Relaxed structures from a DFT study of the asymmetric 61.9° grain boundary (1 -5 5)/(-7 -1 1) (Σ17) in fluorite CoSi2

They can include metastable forms and reference structures, such as a clean host or a free molecule. Learned potentials proposed many of the starting structures, and made any amorphous part.

A form of the boundary (88 Co and 176 Si atoms), relaxed in r2SCAN:
264
Lattice="7.5173 0 -0.0023 1.8793 13.4211 0.0082 -3.716 2.2394 32.9569" pbc="T T T"
Co 0.94 6.711 0.008
Co 4.698 6.711 0.006
Si 2.818 8.034 0.132
Si 6.576 8.034 0.132
Si 2.819 10.658 0.452
Si 6.578 10.659 0.451
Co 4.698 11.961 0.756
Co 8.458 11.962 0.753
Si 2.819 13.275 0.909
Si 6.578 13.274 0.904
Si 0.944 2.472 1.357
Si 4.703 2.474 1.354
Co 2.823 3.835 1.588
Co 6.583 3.836 1.588
Si 0.944 5.187 1.76
Si 4.702 5.187 1.761
Si 0.945 7.788 2.017
Si 4.704 7.787 2.018
Co 2.825 9.115 2.145
Co 6.583 9.116 2.144
Si 4.703 10.401 2.374
Si 8.462 10.401 2.371
Si 4.703 12.913 2.866
Si 8.463 12.913 2.864
Co 0.944 0.767 3.015
Co 4.703 0.769 3.003
Si 2.824 2.128 3.133
Si 6.581 2.128 3.133
Si 2.827 4.996 3.538
Si 6.586 4.997 3.538
Co 0.948 6.38 3.903
Co 4.706 6.379 3.905
Si 2.826 7.697 3.927
Si 6.585 7.699 3.927
Si 2.825 10.23 4.03
Si 6.584 10.232 4.029
Co 4.702 11.242 4.85
Si 2.823 12.734 4.797
Si 6.583 12.734 4.78
Si 4.707 1.952 4.943
Co 8.464 11.241 4.851
Si 0.948 1.952 4.951
Co 2.825 3.266 5.096
Co 6.586 3.267 5.096
Si 0.947 4.508 5.223
Si 4.704 4.505 5.222
Si 0.95 7.867 5.646
Si 4.707 7.872 5.643
Co 2.829 9.201 5.934
Co 6.589 9.198 5.925
Si 0.951 12.588 6.731
Si 4.703 12.588 6.73
Co 0.947 0.521 6.8
Co 4.706 0.516 6.759
Si 2.829 1.834 6.794
Si 6.583 1.834 6.794
Co 0.949 6.018 6.848
Co 4.706 6.02 6.837
Si 2.827 4.736 6.888
Si 6.587 4.737 6.886
Si 0.948 10.099 7.034
Si 4.707 10.1 7.033
Si 2.829 7.296 7.287
Si 6.584 7.295 7.281
Co 2.827 9.465 8.538
Co 6.585 9.455 8.507
Si 0.949 1.779 8.601
Si 4.708 1.762 8.603
Si 2.829 12.678 8.614
Si 6.588 12.676 8.571
Si 2.825 3.533 8.88
Si 6.591 3.536 8.88
Co 0.962 11.429 8.94
Co 4.697 11.43 8.94
Si 0.944 5.565 9.099
Si 4.71 5.583 9.084
Si 2.828 7.378 9.668
Si 6.587 7.374 9.664
Si 0.936 9.099 9.876
Si 4.719 9.101 9.877
Co 0.949 3.381 10.098
Co 4.708 3.424 10.073
Si 6.586 10.798 10.309
Si 2.828 10.757 10.369
Si 0.921 12.894 10.63
Si 4.737 12.894 10.633
Co 0.951 7.041 10.87
Co 4.707 7.045 10.871
Si 0.952 1.279 11.076
Si 4.711 1.348 11.05
Si -0.933 3.155 11.479
Si 2.832 3.158 11.481
Co 0.926 10.789 11.544
Co 4.728 10.79 11.544
Si 0.953 4.954 11.843
Si 4.71 4.954 11.842
Co 6.589 12.548 12.088
Si 2.828 6.787 12.213
Si 6.588 6.783 12.214
Co -0.946 0.952 12.264
Co 2.849 0.954 12.264
Si 0.947 8.631 12.548
Si 4.713 8.634 12.549
Si 2.828 10.478 12.949
Si 6.587 10.383 12.983
Co -0.926 4.673 13.13
Co 2.83 4.677 13.132
Si 1.031 12.289 13.364
Si 4.632 12.291 13.365
Si 2.831 14.151 13.685
Si 6.59 14.218 13.747
Co 2.83 8.397 13.838
Co 6.588 8.362 13.866
Si -0.925 2.566 14.032
Si 2.836 2.567 14.038
Si 0.951 4.441 14.438
Si 4.709 4.442 14.438
Co 2.833 12.046 14.642
Co 6.588 12.058 14.578
Si -0.923 6.261 14.803
Si 2.834 6.281 14.799
Si 0.957 8.098 15.168
Si 4.703 8.102 15.17
Co 0.951 2.303 15.322
Co 4.717 2.323 15.355
Si 2.836 9.934 15.564
Si 6.593 9.943 15.564
Si 0.936 11.782 15.938
Si 4.726 11.797 15.953
Co 0.955 6.004 16.117
Co 4.715 6.009 16.117
Si 2.842 13.63 16.309
Si 6.592 13.625 16.305
Si -0.911 2.036 16.658
Si 2.839 2.031 16.654
Co 0.965 9.652 16.846
Co 4.726 9.657 16.846
Si 0.955 3.864 17.01
Si 4.745 3.879 17.025
Si -0.913 5.717 17.399
Si 2.844 5.727 17.398
Co 0.963 13.338 17.608
Co 4.73 13.357 17.64
Si 0.978 7.559 17.793
Si 4.723 7.562 17.794
Si 2.847 9.38 18.164
Si 6.603 9.399 18.159
Co 2.847 3.614 18.321
Co -0.908 3.602 18.385
Si 0.971 11.219 18.525
Si 4.73 11.219 18.524
Si 2.844 13.094 18.925
Si 6.606 13.095 18.931
Co -0.907 7.299 19.097
Co 2.85 7.264 19.125
Si -0.909 1.443 19.216
Si 2.85 1.509 19.278
Si 1.049 3.37 19.598
Si 4.65 3.371 19.598
Co 2.85 10.983 19.83
Co 6.607 10.988 19.832
Si 2.852 5.183 20.013
Si -0.906 5.277 19.98
Si 0.968 7.027 20.414
Si 4.734 7.029 20.415
Si -0.907 8.878 20.749
Si 2.852 8.874 20.749
Co 2.831 14.706 20.699
Co 6.627 14.709 20.699
Co -0.908 3.113 20.874
Si 0.97 10.706 21.121
Si 4.728 10.706 21.12
Co 0.953 4.871 21.419
Co 4.755 4.872 21.419
Si 2.848 12.502 21.482
Si 6.613 12.505 21.484
Si 0.97 14.312 21.912
Si 4.729 14.382 21.887
Co 0.974 8.616 22.091
Co 4.73 8.62 22.093
Si 0.943 2.767 22.33
Si 4.76 2.766 22.332
Si 2.853 4.903 22.593
Si -0.905 4.863 22.654
Co 0.972 12.236 22.889
Co 4.732 12.279 22.865
Si 0.961 6.56 23.086
Si 4.745 6.562 23.086
Si -0.906 8.286 23.298
Si 2.852 8.283 23.294
Si 0.97 10.078 23.879
Si 4.737 10.095 23.864
Co 0.984 4.231 24.023
Co 4.719 4.232 24.022
Si -0.911 12.124 24.083
Si 2.856 12.127 24.083
Si 2.851 2.983 24.349
Si -0.907 2.985 24.392
Co 2.854 6.196 24.425
Si 0.972 13.898 24.359
Si 4.732 13.882 24.362
Co -0.905 6.206 24.455
Si -0.904 8.366 25.682
Si 2.851 8.365 25.676
Si 0.973 5.56 25.93
Si 4.732 5.561 25.929
Co 0.974 9.64 26.125
Co 4.732 9.643 26.115
Si -0.906 10.923 26.076
Si 2.854 10.924 26.075
Si 0.977 3.073 26.233
Si 4.73 3.073 26.232
Si -0.902 13.826 26.169
Si 2.852 13.827 26.169
Co 0.975 15.144 26.204
Co 4.734 15.14 26.163
Co -0.908 6.463 27.038
Co 2.852 6.459 27.029
Si 0.973 7.789 27.32
Si 4.731 7.793 27.317
Si 0.976 11.156 27.74
Si 4.734 11.152 27.739
Co -0.905 12.393 27.867
Co 2.856 12.394 27.867
Si 0.974 13.708 28.02
Si 4.733 13.709 28.012
Co -2.783 4.42 28.112
Co 0.979 4.419 28.113
Si -0.902 2.927 28.183
Si 2.857 2.926 28.166
Si -0.903 5.428 28.934
Si 2.856 5.431 28.933
Si -0.905 7.962 29.036
Si 2.854 7.963 29.036
Co 0.975 9.281 29.058
Co 4.733 9.281 29.06
Si -0.905 10.663 29.424
Si 2.854 10.664 29.425
Si -0.901 13.533 29.83
Si 2.857 13.533 29.829
Co 4.736 14.893 29.948
Co 0.977 14.892 29.959
Si -2.782 2.748 30.099
Si 0.977 2.748 30.097
Si -2.781 5.259 30.591
Si 0.978 5.26 30.589
Co -0.903 6.544 30.819
Co 2.856 6.546 30.818
Si 0.976 7.873 30.945
Si 4.736 7.872 30.946
Si 0.978 10.474 31.202
Si 4.737 10.474 31.203
Co -0.902 11.824 31.375
Co 2.857 11.825 31.375
Si 0.978 13.187 31.609
Si 4.737 13.189 31.606
Si -0.897 2.386 32.059
Si 2.862 2.386 32.053
Co -2.777 3.698 32.21
Co 0.983 3.699 32.206
Si -0.898 5.002 32.512
Si 2.861 5.002 32.511
Si -0.896 7.626 32.831
Si 2.863 7.626 32.831
